Relaxed structures: P63/m Ba4Ta2O9(10-10) on C2/m Al2O3(100)

1 cell of Ba4Ta2O9(10-10) on 6 of Al2O3(100), with [1-210] along [010]; the film is strained by +2.5% and −4.3% in the plane and +1.2% along its normal. The learned potential PET-MAD placed the film on the substrate, for up to three pairs of terminations. DFT then relaxed up to 6 Å on each side of the interface, with the rest of the substrate held and the rest of the film rigid, and the same atoms of each slab alone.

The strained slab of P63/m Ba4Ta2O9(10-10) alone (32 Ba, 72 O and 16 Ta atoms), relaxed in r2SCAN+rVV10:
120
Lattice="5.8057 0 0 0 16.8291 0 0 0 36" pbc="T T F"
Ba 4.247 0.579 6.608
O 1.722 1.018 6.608
O 1.721 13.108 6.606
Ba 4.246 13.55 6.602
O 0.098 15.478 7.31
O 2.804 15.476 7.684
Ta 1.341 0.146 8.21
Ta 1.339 13.977 8.208
O 5.53 1.017 8.71
O 5.525 13.109 8.705
O 2.579 0.97 9.373
O 2.573 13.15 9.373
O 1.112 15.476 9.768
Ba 4.226 15.477 10.041
Ba 4.268 2.847 10.1
Ba 4.268 11.28 10.099
O 1.563 7.065 10.393
Ba 4.245 7.065 10.357
O 5.762 4.777 10.741
O 5.762 9.353 10.747
O 2.909 4.654 11.25
O 2.909 9.475 11.254
Ba 1.384 0.596 11.757
Ta 1.328 5.553 11.751
Ta 1.329 8.575 11.755
Ba 1.385 13.53 11.757
O 4.564 1.038 11.911
O 4.563 13.092 11.908
O 5.738 7.063 12.46
O 3.07 15.48 12.574
O 2.593 7.063 12.754
O 5.665 15.478 12.992
O 1.035 4.69 13.438
O 1.036 9.435 13.444
Ta 4.248 0.148 13.569
Ba 4.245 5.113 13.588
Ba 4.245 9.016 13.59
Ta 4.249 13.979 13.569
O 2.631 0.965 14.078
O 2.631 13.163 14.075
O 5.45 1.003 14.744
O 5.445 13.119 14.742
O 4.017 15.478 15.094
Ba 1.357 2.858 15.337
Ba 1.36 11.272 15.341
Ba 1.329 15.479 15.323
Ba 1.387 7.064 15.356
O 4.505 7.064 15.586
O 3.07 4.711 15.936
O 3.069 9.415 15.941
O 0.082 4.742 16.604
O 0.079 9.389 16.605
Ba 4.275 0.601 17.09
Ta 4.271 5.564 17.109
Ta 4.272 8.563 17.113
Ba 4.276 13.529 17.091
O 1.678 1.026 17.241
O 1.68 13.101 17.242
O 2.842 7.063 17.657
O 0.181 15.479 17.897
O 5.44 7.064 18.102
O 2.776 15.478 18.344
O 3.938 4.69 18.76
O 3.938 9.435 18.766
Ta 1.345 0.148 18.891
Ba 1.342 5.113 18.91
Ba 1.343 9.016 18.912
Ta 1.347 13.979 18.891
O 5.534 0.965 19.4
O 5.534 13.163 19.397
O 2.547 1.003 20.066
O 2.542 13.119 20.064
O 1.114 15.478 20.416
Ba 4.232 15.479 20.645
Ba 4.26 2.858 20.659
Ba 4.29 7.064 20.678
Ba 4.263 11.272 20.663
O 1.603 7.064 20.908
O 0.167 4.711 21.259
O 0.166 9.415 21.263
O 2.985 4.742 21.926
O 2.982 9.389 21.927
Ba 1.372 0.601 22.412
Ta 1.369 5.564 22.431
Ta 1.37 8.563 22.436
Ba 1.373 13.529 22.413
O 4.581 1.026 22.564
O 4.583 13.101 22.564
O 5.745 7.063 22.979
O 3.017 15.476 23.238
O 2.535 7.064 23.428
O 5.685 15.474 23.545
O 1.053 4.667 24.084
O 1.054 9.462 24.088
Ta 4.287 0.157 24.25
Ba 4.236 5.115 24.255
Ba 4.239 9.016 24.255
Ta 4.289 13.964 24.252
O 2.707 1.058 24.748
O 2.707 13.067 24.748
O 5.662 0.945 25.246
O 5.66 13.172 25.249
O 4.058 15.474 25.606
Ba 1.366 15.478 25.653
Ba 1.351 2.866 25.901
Ba 1.359 11.258 25.908
Ba 1.396 7.065 25.994
O 4.511 7.056 26.228
O 3.07 4.716 26.616
O 3.075 9.402 26.614
O 0.105 4.69 27.313
O 0.11 9.422 27.304
Ta 4.284 5.554 27.8
Ta 4.29 8.561 27.798
O 2.809 7.06 28.313
O 5.522 7.058 28.701
O 3.879 4.696 29.397
Ba 1.369 5.14 29.437
Ba 1.378 8.98 29.433
O 3.888 9.431 29.391
